Relaxed structures from a DFT study of an O vacancy near the interface of amorphous HfO2 on amorphous InGaZn4O7

They can include metastable forms and reference structures, such as a clean host or a free molecule. Learned potentials proposed many of the starting structures, and made any amorphous part.

A periodic cell (Ga11Hf40In11O156Zn44), relaxed in HSE06:
262
Lattice="11 0 0 0 11 0 0 0 26.5684" pbc="T T T"
O 4.41 8.628 0.097
O 10.96 7.12 0.547
O 2.962 6.491 0.637
In 1.47 2.528 0.848
O 6.796 8.977 0.885
O 9.727 9.501 0.885
Zn 0.164 10.798 1.044
Zn 7.346 7.104 1.091
O 6.173 5.547 1.31
Zn 5.901 1.805 1.419
Zn 2.865 8.39 1.371
O 1.31 4.49 1.466
O 1.873 9.982 1.471
O 5.17 10.988 1.497
In 7.998 10.519 1.553
Zn 4.413 6.011 1.937
O 10.865 1.592 2.02
Zn 3.329 0.081 2.152
Zn 10.173 7.916 2.182
O 7.812 1.436 2.284
O 2.62 1.876 2.476
Zn 5.558 9.178 2.452
O 5.384 3.239 2.591
O 8.887 4.116 2.693
Zn 6.908 4.371 2.701
Ga 9.299 2.357 2.766
O 8.43 7.233 2.778
O 4.261 7.832 2.807
Zn 1.474 5.179 3.222
O 3.454 5.458 3.619
O 7.059 9.956 3.562
Zn 0.982 1.847 3.723
In 3.727 3.221 3.739
O 0.105 6.493 3.672
O 10.269 9.155 3.929
O 3.982 10.568 4.001
In 9.034 5.692 4.128
Zn 5.779 0.215 4.39
O 1.724 3.535 4.441
Zn 8.206 8.64 4.394
O 9.95 1.865 4.5
Ga 3.697 7.131 4.49
O 7.075 4.869 4.626
O 2.203 8.329 4.604
Zn 10.129 10.926 4.726
Ga 0.408 7.93 4.787
O 4.999 2.07 5.039
O 1.268 0.3 5.101
Ga 2.731 10.031 5.168
Zn 6.342 3.363 5.497
O 8.266 7.18 5.667
O 5.051 7.399 5.68
Zn 1.002 4.639 5.945
O 10.008 4.933 5.865
Zn 9.537 3.038 6.099
Zn 6.512 6.14 6.084
O 8.912 10.433 6.142
O 2.264 6.009 6.423
O 6.016 10.855 6.379
O 0.047 7.916 6.578
Ga 1.169 1.323 6.668
Zn 4.652 1.289 6.767
O 7.747 2.412 6.755
Zn 5.35 8.991 6.755
O 0.416 2.95 6.946
O 5.349 4.511 6.905
O 3.326 9.555 6.868
Ga 7.68 0.502 6.962
In 9.453 6.546 7.324
O 2.837 1.146 7.419
Zn 10.172 9.545 7.382
Zn 3.681 5.258 7.504
Zn 1.887 7.529 7.647
O 0.153 0.238 7.752
O 7.636 5.496 7.98
O 6.345 8.328 8.34
In 6.574 3.632 8.422
O 5.23 2.004 8.508
Ga 2.646 10.42 8.454
Zn 0.627 3.858 8.746
O 10.682 5.56 8.743
O 7.691 0.24 8.774
O 9.387 8.363 8.763
O 2.594 4.107 8.944
O 3.496 6.861 8.896
O 1.47 9.024 8.858
Zn 3.304 2.312 9.203
Zn 4.642 8.33 9.442
Ga 0.251 0.889 9.483
Zn 5.743 0.489 9.577
In 6.76 6.404 9.604
O 4.197 10.224 9.556
O 2.056 0.715 9.836
In 7.693 9.312 9.802
O 10.718 2.558 9.864
O 5.347 4.864 10.036
In 10.93 8.912 10.316
O 7.36 3.12 10.402
O 10.124 10.835 10.416
Zn 8.211 1.343 10.47
In 3.303 5.47 10.463
Ga 10.283 5.884 10.482
O 6.084 7.922 10.821
O 8.435 6.072 10.892
O 4.033 2.07 11.061
O 0.519 7.103 11.098
O 6.845 10.97 11.115
Zn 5.57 3.325 11.357
O 8.902 8.847 11.492
In 3.35 10.946 11.502
Zn 8.439 4.218 11.688
O 10.441 4.524 11.733
Zn 10.713 2.574 11.847
O 1.61 9.799 11.941
O 2.29 4.605 12.117
O 3.726 6.805 12.123
Zn 2.109 7.957 12.174
Zn 9.322 10.619 12.244
O 9.01 1.6 12.31
Zn 2.724 2.711 12.339
O 4.599 9.571 12.45
Zn 8.313 7.346 12.539
Ga 5.19 7.872 12.5
Zn 6.165 10.813 12.934
O 1.09 1.783 12.962
Zn 0.554 5.481 13.082
O 5.196 3.998 13.177
O 4.368 0.828 13.414
O 6.546 7.048 13.437
O 8.209 4.101 13.606
Zn 3.528 5.135 13.609
Zn 1.001 10.83 13.678
O 1.398 7.169 13.783
Ga 7.931 2.188 13.879
O 9.576 6.651 13.868
O 10.177 9.98 13.857
Zn 6.537 5.092 14.002
O 3.055 3.018 14.344
Zn 10.727 8.141 14.322
O 7.069 9.704 14.295
Hf 4.923 2.304 14.732
O 10.995 4.279 14.652
Zn 4.136 10.269 14.711
O 4.501 8.251 14.786
O 2.218 9.803 14.905
Hf 1.19 2.695 14.986
O 9.217 1.559 15.165
Hf 9.299 5.234 15.326
Hf 8.706 10.407 15.344
O 3.089 5.757 15.42
Hf 2.575 7.739 15.426
Hf 6.489 7.877 15.536
O 0.911 0.891 15.599
O 7.286 5.939 15.631
O 5.134 3.859 16.044
O 4.831 0.793 16.076
O 0.636 8.031 16.143
O 8.449 8.4 16.059
O 8.208 3.827 16.298
O 7.552 0.471 16.618
O 10.206 10.052 16.607
O 1.906 3.315 16.779
Hf 1.271 10.294 16.855
O 5.38 6.592 17.025
O 5.867 9.132 17.027
Hf 3.414 4.676 17.146
O 9.832 6.073 17.1
Hf 8.755 2.098 17.198
O 2.884 8.787 17.2
Hf 6.624 4.755 17.398
Hf 10.039 8.086 17.411
Hf 5.866 0.098 17.721
O 10.298 3.55 18.038
O 1.929 0.705 18.062
Hf 4.471 7.962 18.192
O 10.145 1.069 18.313
O 7.25 2.844 18.332
O 2.982 6.256 18.322
Hf 0.922 2.321 18.51
O 4.906 4.278 18.513
O 0.289 9.404 18.631
O 7.71 5.85 18.76
O 8.735 8.673 18.904
O 4.726 9.895 18.989
O 7.474 0.261 19.072
O 5.089 1.497 19.234
O 2.338 3.817 19.195
Hf 9.595 5.125 19.179
O 0.321 6.857 19.358
Hf 9.361 10.615 19.568
O 5.636 7.431 19.831
Hf 4.195 3.234 20.095
Hf 1.86 5.685 20.093
Hf 7.22 1.992 20.323
Hf 7.67 7.676 20.282
Hf 1.061 8.765 20.348
O 8.677 3.642 20.355
O 0.646 2.004 20.509
O 2.757 7.579 20.63
O 2.396 10.307 20.57
Hf 4.355 10.977 20.581
O 10.965 4.674 20.726
O 8.997 1.129 20.85
O 9.007 6.407 20.928
O 10.884 10.34 21.046
O 5.907 3.423 21.106
O 3.33 1.671 21.19
O 3.578 4.994 21.193
O 8.369 9.511 21.288
O 6.159 0.528 21.449
Hf 10.026 2.745 21.557
Hf 4.701 7.391 21.667
Hf 1.581 0.712 21.837
O 4.723 9.444 21.903
O 6.723 7.981 22.146
O 10.969 7.995 22.061
O 1.412 5.947 22.313
Hf 10.237 5.897 22.457
O 5.748 5.892 22.645
O 7.861 2.545 22.655
Hf 6.618 10.034 22.701
Hf 9.897 9.865 22.841
O 10.85 1.165 22.937
O 1.746 3.273 22.973
Hf 6.549 4.077 22.964
O 1.629 9.74 23.017
Hf 2.967 4.693 23.141
O 10.31 3.95 23.187
O 8.284 5.494 23.427
O 3.57 7.281 23.356
Hf 1.545 7.723 23.453
O 4.63 3.493 23.63
O 8.295 10.889 23.552
O 2.359 1.007 23.785
O 8.847 8.273 23.783
Hf 7.124 7.082 24.087
O 5.738 0.607 24.238
Hf 0.551 2.476 24.483
O 10.974 6.732 24.473
O 6.078 8.9 24.484
Hf 7.766 1.513 24.634
O 10.785 9.678 24.743
Hf 4.063 1.895 24.85
Zn 9.148 4.143 24.879
O 2.471 5.683 24.86
O 7.188 3.58 24.954
Hf 1.844 10.444 25.002
O 9.55 2.111 25.093
O 5.61 6.13 25.25
O 2.157 8.421 25.273
Hf 3.92 7.168 25.451
O 2.403 2.911 25.6
Hf 9.862 8.101 25.637
O 3.674 0.034 25.744
O 10.996 4.114 25.734
O 8.204 6.999 25.901
O 0.821 0.894 26.049
Hf 5.576 10.199 26.035
Zn 5.917 4.407 26.246
O 7.302 0.394 26.299
O 5.115 2.614 26.371
Hf 1.099 5.648 26.394

A periodic cell (Ga22Hf80In22O313Zn88, charge +2), relaxed in HSE06:
525
Lattice="11 11 0 -11 11 0 0 0 26.5684" pbc="T T T"
O -6.604 8.619 0.135
O 4.381 8.623 0.135
O -0.056 7.101 0.528
O -0.041 18.116 0.535
O 2.958 17.484 0.648
O 2.95 6.475 0.656
In 1.506 2.491 0.85
O -1.272 20.496 0.849
O -4.22 8.962 0.923
O 6.787 8.961 0.878
O -1.275 9.486 0.879
In 1.467 13.501 0.859
Zn 0.186 21.771 1.049
Zn -3.656 7.098 1.088
Zn 0.173 10.775 1.059
Zn -3.645 18.093 1.091
O -4.821 5.543 1.301
O -4.816 16.541 1.315
Zn -8.133 8.368 1.438
Zn 2.861 8.362 1.444
Zn -5.084 12.782 1.405
Zn 5.933 12.779 1.388
O 1.294 4.453 1.463
O 1.857 9.948 1.538
O -9.123 9.965 1.537
In 7.999 10.498 1.544
O -5.825 10.971 1.511
O 5.171 10.972 1.503
O 1.309 15.467 1.455
In -3.005 10.501 1.556
O -0.098 1.565 2.012
Zn 4.438 6.025 1.956
O -0.121 12.564 2.036
Zn 4.436 17.034 1.956
Zn -0.81 7.911 2.162
Zn -7.653 11.059 2.184
Zn 3.332 11.061 2.151
Zn -0.816 18.916 2.161
O -3.173 12.411 2.289
O 7.849 12.412 2.289
Zn 5.552 9.139 2.464
Zn -5.458 9.16 2.507
O -8.339 12.864 2.475
O 2.63 12.854 2.471
O -2.066 4.1 2.649
O -5.586 14.229 2.551
O 5.435 14.208 2.567
Ga -1.662 2.339 2.745
Zn -4.05 4.351 2.657
O -2.086 15.101 2.668
Zn -4.068 15.356 2.701
O -2.543 7.211 2.771
Ga -1.688 13.342 2.762
O -2.549 18.225 2.761
O -6.752 7.808 2.872
O 4.25 7.807 2.87
Zn 1.517 5.165 3.198
Zn 1.504 16.171 3.19
O 7.068 9.936 3.536
O 3.487 5.416 3.606
O 0.148 6.508 3.641
O -3.921 9.937 3.594
O 3.484 16.414 3.599
O 0.137 17.493 3.647
Zn 1.022 1.834 3.709
Zn 0.996 12.819 3.742
In -7.215 14.206 3.729
In 3.757 14.202 3.694
O -0.726 20.165 3.892
O -0.752 9.163 3.952
O -6.962 10.578 4.034
O 4.003 10.597 4
In -1.901 5.659 4.087
In -1.93 16.683 4.098
Zn -2.788 8.576 4.347
Zn 5.816 11.223 4.348
O 1.777 3.515 4.431
Zn 8.227 8.643 4.376
Zn -5.159 11.223 4.424
O 1.748 14.518 4.408
O -0.998 1.874 4.488
O -1.053 12.851 4.506
O -3.856 4.866 4.577
Ga 3.67 7.049 4.583
O 2.218 8.344 4.616
O -3.864 15.841 4.625
Ga 3.632 18.051 4.582
O 2.203 19.352 4.579
Zn 10.155 10.93 4.712
Ga 0.416 18.949 4.745
Ga 0.427 7.95 4.761
Zn -0.92 10.927 4.75
O -5.907 13.069 5.021
O 5.037 13.083 5.011
O -9.703 11.295 5.088
Ga -8.241 10.028 5.16
Ga 2.765 10.037 5.157
O 1.284 11.29 5.154
Zn 6.392 14.364 5.44
Zn -4.567 14.35 5.557
O -2.698 18.18 5.635
O -2.694 7.164 5.676
O -5.93 7.403 5.682
O 5.089 7.374 5.702
O -0.901 4.945 5.836
O -0.932 15.941 5.839
Zn 1.112 4.653 5.906
Zn 1.059 15.67 5.856
Zn -4.455 6.155 5.992
Zn -1.38 3.041 6.083
O 8.932 10.42 6.114
Zn -1.428 14.05 6.094
Zn -4.435 17.119 6.078
O 2.396 17.071 6.228
O 2.434 6.062 6.253
O -2.022 10.467 6.281
O 6.066 10.848 6.337
O -4.934 10.858 6.458
O 0.087 18.92 6.547
Ga 1.204 1.351 6.633
O 0.121 7.907 6.572
Zn -5.638 8.996 6.731
Zn 5.431 8.987 6.72
Zn -6.311 12.34 6.745
Ga 1.201 12.321 6.709
Zn 4.707 12.274 6.72
O 7.818 13.428 6.709
O -3.183 13.405 6.823
O 0.5 3.001 6.937
O -7.663 9.506 6.865
O 3.391 9.55 6.853
Ga 7.718 11.511 6.942
O 0.465 13.962 6.896
O -5.576 15.5 6.899
O 5.462 15.578 6.851
Ga -3.28 11.533 7.056
In -1.469 6.503 7.282
In -1.517 17.56 7.281
Zn -0.67 9.554 7.363
O -8.125 12.125 7.368
O 2.893 12.155 7.447
Zn 3.752 16.278 7.402
Zn -0.787 20.56 7.356
Zn 3.769 5.275 7.47
Zn 2.09 7.599 7.501
Zn 1.945 18.602 7.541
O 0.11 0.319 7.699
O 0.212 11.271 7.863
O -3.305 16.533 7.973
O -3.245 5.499 8.067
In 6.689 14.633 8.341
O -4.62 8.298 8.37
O 6.392 8.365 8.357
Ga -8.345 10.449 8.427
Ga 2.766 10.483 8.441
O 5.331 13.035 8.397
O -5.747 13.041 8.482
In -4.425 14.699 8.534
Zn 0.696 14.936 8.613
Zn 0.713 3.932 8.738
O -0.25 16.625 8.697
O 2.675 4.141 8.849
O -0.229 5.64 8.762
O 3.547 6.865 8.846
O -1.4 8.377 8.827
O 1.65 9.04 8.781
O 7.725 11.291 8.754
O 2.676 15.107 8.779
O 3.462 17.849 8.801
O -1.581 19.411 8.763
O 1.447 20.086 8.777
O -3.336 11.205 8.916
Zn -7.672 13.337 9.178
Zn 3.431 13.359 9.159
Ga 0.266 0.968 9.419
Zn -6.427 8.316 9.42
Zn 4.667 8.334 9.433
In -3.143 9.222 9.547
O -6.819 10.201 9.544
Zn -5.308 11.447 9.457
In -4.297 6.385 9.605
O 4.263 10.232 9.582
Ga 0.293 11.957 9.588
In -4.2 17.517 9.571
Zn 5.745 11.635 9.683
O -0.254 2.641 9.817
In 7.719 9.383 9.796
O -8.948 11.737 9.781
O 2.103 11.718 9.914
O -0.087 13.676 9.878
O 5.356 15.799 9.973
O -5.512 15.949 9.976
In 0.249 9.021 10.23
In -0.039 20.044 10.272
In 3.496 5.427 10.422
Ga -0.76 6.006 10.448
O 10.126 10.957 10.407
Zn 8.302 12.362 10.418
O -3.521 14.105 10.447
O 7.459 14.153 10.359
In 3.347 16.443 10.361
Ga -0.716 17.076 10.391
O -0.826 10.793 10.475
Zn -2.877 12.292 10.711
O -5.268 7.688 10.845
O -2.595 6.225 10.909
O 6.055 8.008 10.869
O 4.361 12.898 10.894
O -2.548 17.182 10.858
O -7.057 13.092 11.036
O 0.528 18.243 11.034
O 6.942 10.997 11.113
O 0.288 7.277 11.263
O -4.69 11.611 11.28
Zn 5.693 14.329 11.305
In 3.401 10.878 11.488
In -7.591 10.984 11.513
O -2.07 19.902 11.494
Zn -2.597 4.317 11.648
O -2.896 9.146 11.607
Zn -5.219 13.538 11.594
Zn 0.616 14.254 11.577
Zn -2.509 15.314 11.592
O -0.623 4.6 11.68
O -0.537 15.783 11.699
Zn -0.281 2.648 11.764
O 2.342 15.226 11.771
O -9.362 9.842 11.93
O 2.367 4.598 11.953
O 1.617 9.761 11.951
O 3.688 6.895 12.087
Zn 9.383 10.653 12.25
O 3.505 17.641 12.196
Zn 1.991 18.965 12.186
Zn 2.66 2.708 12.331
Zn 2.022 7.888 12.261
Zn -1.547 10.447 12.255
O 9.04 12.637 12.325
Zn 3.225 13.627 12.371
O -6.348 9.546 12.519
Zn -2.748 18.426 12.546
Zn -2.853 7.392 12.569
Ga -6.02 7.727 12.576
Ga 5.181 7.886 12.571
Zn -4.459 10.21 12.569
O 4.72 9.697 12.665
O -2.419 12.12 12.658
Zn 6.393 10.761 12.946
O 0.978 1.861 12.97
O 0.214 13.188 13.124
O 5.006 14.892 13.087
Zn 0.14 5.563 13.168
Zn 0.13 16.718 13.259
O -4.589 6.91 13.437
O 6.514 6.88 13.397
O 3.551 11.929 13.354
O -5.328 14.296 13.379
O -7.2 11.89 13.461
O -2.53 15.029 13.538
O -2.943 4.102 13.551
Zn 2.97 5.366 13.6
Zn 3.243 16.058 13.577
Zn 1.087 10.709 13.735
Zn -9.934 10.851 13.671
Ga -1.627 13.393 13.692
O 1.417 6.945 13.833
O 6.457 12.594 13.842
O 1.305 18.197 13.812
O -1.515 6.666 13.878
O -0.785 9.825 13.874
Ga 8.198 13.277 13.892
Zn -4.364 15.863 13.946
O -0.83 21.032 13.892
Zn -4.672 4.975 14.014
O -1.513 17.732 13.953
O 2.852 3.246 14.328
O -3.9 9.485 14.286
O 7.163 9.521 14.256
O 2.807 14.159 14.333
Zn -0.216 8.033 14.442
Zn -0.317 19.222 14.427
Zn -6.892 10.219 14.539
Zn 4.065 10.155 14.609
O -0.226 4.256 14.668
O -6.544 8.161 14.744
Hf 4.703 13.193 14.726
O 4.511 8.116 14.767
Hf -6.416 13.315 14.753
O -0.028 15.479 14.809
O 2.193 9.525 14.862
O -8.818 9.721 14.912
Hf 1.013 2.687 14.964
Hf 0.982 13.69 15.062
O 9.266 12.55 15.208
Hf -1.838 5.266 15.436
Hf -2.285 10.16 15.358
Hf 8.694 10.316 15.381
O 1.225 11.751 15.418
O -1.184 12.94 15.425
O 3.015 16.735 15.424
O 3.066 5.695 15.487
Hf -4.589 7.8 15.529
Hf 6.47 7.792 15.529
Hf -1.752 16.293 15.483
Hf 2.521 18.709 15.465
O -3.823 5.864 15.628
Hf 2.599 7.648 15.598
O -10.037 11.851 15.56
O -3.802 16.843 15.587
O 4.675 11.605 15.979
O -6.132 11.69 15.968
O 5.034 14.74 15.986
O -2.536 8.299 16.115
O -6.025 14.764 16.135
O -2.55 19.332 16.127
O 0.65 7.812 16.215
O 0.608 18.962 16.214
O -2.874 3.743 16.252
O -3.354 11.542 16.346
O -2.835 14.824 16.324
O -0.695 9.952 16.547
O 7.459 11.472 16.5
O -0.788 21.015 16.613
O 1.772 3.288 16.763
O 1.769 14.315 16.841
Hf -9.719 10.294 16.867
Hf 1.344 10.306 16.88
O -5.698 6.579 17.015
O 5.381 6.599 17.042
O -5.103 9.11 16.993
O 5.857 9.106 17.006
Hf 3.302 15.652 17.129
Hf 3.317 4.606 17.196
O -1.246 6.031 17.187
O -8.132 8.791 17.218
Hf -2.238 13.093 17.245
O 2.9 8.839 17.255
Hf 8.669 13.038 17.261
O -1.221 17.066 17.252
Hf -4.466 4.701 17.409
Hf -4.451 15.725 17.419
Hf -0.869 8.029 17.536
Hf -0.941 19.076 17.516
Hf -5.105 11.087 17.615
Hf 5.818 11.066 17.665
O 1.919 11.76 18.041
O -0.809 3.505 18.054
O -9.084 11.73 18.05
O -0.779 14.526 18.143
Hf 4.494 7.944 18.233
Hf -6.557 7.954 18.203
O -0.863 1.04 18.289
O 2.942 6.291 18.275
O -0.813 12.028 18.283
O -3.778 13.893 18.345
O 2.928 17.244 18.303
O 7.202 13.895 18.358
Hf 0.865 2.32 18.502
O 4.816 15.242 18.462
Hf 0.874 13.344 18.572
O -6.153 15.313 18.558
O -3.396 5.781 18.741
O 0.305 9.459 18.656
O 0.263 20.455 18.67
O -3.387 16.824 18.784
O -2.274 8.696 18.897
O 8.69 8.703 18.925
O -6.254 9.93 18.904
O -3.447 11.35 18.866
O 4.769 9.882 19.001
O 7.514 11.358 18.951
O 2.296 3.843 19.153
Hf -1.532 5.065 19.203
O -5.904 12.508 19.187
O 5.058 12.486 19.201
O 2.286 14.829 19.23
Hf -1.523 16.101 19.247
O 0.317 6.955 19.316
O 0.329 17.945 19.39
Hf -1.622 10.621 19.561
Hf 9.36 10.615 19.582
O -5.372 7.474 19.83
O 5.617 7.432 19.862
Hf 1.817 5.71 20.082
Hf -6.837 14.244 20.114
Hf 4.153 14.237 20.096
Hf 1.826 16.703 20.102
Hf -3.353 7.741 20.311
Hf 7.637 7.711 20.322
Hf -3.829 13.001 20.279
Hf 7.182 12.99 20.341
O -2.377 3.63 20.403
Hf 1.064 8.792 20.382
O -2.412 14.655 20.427
Hf 1.054 19.773 20.376
O 0.626 2.014 20.509
O -8.614 10.325 20.525
O 2.382 10.34 20.547
Hf -6.659 10.983 20.513
O 2.75 7.585 20.624
Hf 4.338 10.987 20.569
O 0.596 13.02 20.557
O 2.772 18.59 20.6
O -0.072 4.71 20.687
O -0.093 15.702 20.746
O -2.051 12.138 20.808
O 8.97 12.129 20.849
O -2.036 6.423 20.895
O -2.025 17.435 20.935
O -0.133 10.363 21.062
O -5.128 14.4 21.121
O 5.869 14.427 21.096
O -0.131 21.352 21.068
O 3.524 4.986 21.178
O -7.682 12.665 21.166
O 3.309 12.682 21.184
O 3.556 16.003 21.182
O -2.651 9.533 21.26
O 8.339 9.528 21.289
O -4.838 11.506 21.37
O 6.149 11.515 21.421
Hf -0.986 2.728 21.574
Hf -1.045 13.735 21.608
Hf -6.325 7.414 21.67
Hf 4.675 7.409 21.698
Hf -9.424 11.704 21.83
Hf 1.557 11.723 21.848
O -6.312 9.473 21.875
O 4.684 9.464 21.916
O -0.061 8.001 22.053
O -0.057 19.007 22.079
O -4.307 8.024 22.162
O 6.689 8.006 22.176
O 1.381 5.955 22.296
O 1.398 16.966 22.304
Hf -0.803 5.911 22.448
Hf -0.785 16.905 22.471
O -5.266 5.907 22.624
O 5.726 5.891 22.638
Hf -4.45 10.079 22.727
Hf 6.564 10.058 22.746
O -3.144 13.535 22.683
O 7.807 13.527 22.656
Hf -1.139 9.868 22.847
Hf 9.856 9.865 22.847
O -0.16 1.175 22.932
O 1.723 3.284 22.981
O -9.329 9.732 22.983
O 1.631 9.729 22.989
O -0.18 12.168 22.954
O 1.736 14.29 22.998
Hf -4.458 15.079 22.966
Hf 6.528 15.088 22.959
Hf 2.945 4.705 23.144
Hf 2.959 15.712 23.14
O -0.72 3.961 23.169
O -0.712 14.955 23.21
O -2.741 5.509 23.404
O 3.536 7.26 23.363
O -2.742 16.5 23.415
O 3.55 18.278 23.353
Hf 1.511 7.718 23.46
O -2.735 10.893 23.549
Hf 1.521 18.729 23.467
O 8.266 10.893 23.567
O -6.389 14.503 23.625
O 4.616 14.501 23.63
O -2.179 8.279 23.776
O -8.643 12.011 23.766
O 2.343 12.006 23.777
O -2.186 19.282 23.793
Hf -3.906 7.092 24.083
Hf -3.902 18.079 24.105
O -5.275 11.596 24.198
O 5.717 11.585 24.219
O -0.063 6.726 24.45
Hf 0.539 2.472 24.491
O -4.973 8.894 24.499
O 6.031 8.887 24.505
Hf 0.537 13.482 24.5
O -0.049 17.722 24.467
Hf 7.74 12.525 24.646
O -0.22 9.661 24.72
Hf -3.246 12.518 24.654
O -0.195 20.646 24.702
Hf -6.941 12.897 24.837
Hf 4.045 12.898 24.848
Zn -1.864 4.15 24.875
O 2.44 5.684 24.866
O 7.184 14.6 24.947
Zn -1.867 15.15 24.904
O 2.456 16.689 24.862
Hf -9.148 10.443 24.974
Hf 1.834 10.44 24.986
O -3.821 14.591 24.958
O -1.467 2.105 25.08
O -1.465 13.105 25.114
O -5.412 6.125 25.237
O 5.582 6.127 25.257
O 2.143 8.424 25.269
O 2.159 19.43 25.274
Hf -7.096 7.175 25.466
Hf 3.891 7.169 25.476
O 2.399 2.904 25.597
Hf -1.155 8.092 25.628
O 2.392 13.897 25.612
Hf -1.15 19.096 25.635
O -0.021 4.111 25.714
O -7.331 11.032 25.738
O 3.654 11.033 25.746
O -0.018 15.11 25.74
O -2.816 7.002 25.891
O -2.798 17.976 25.896
O 0.822 0.874 26.034
Hf -5.449 10.181 26.066
Hf 5.548 10.187 26.06
O 0.813 11.872 26.051
Zn 5.903 15.41 26.243
O -3.722 11.378 26.302
O 7.266 11.407 26.311
O -5.874 13.591 26.349
O 5.125 13.601 26.347
Zn -5.094 15.404 26.261
Hf 1.087 5.622 26.408
Hf 1.096 16.637 26.402
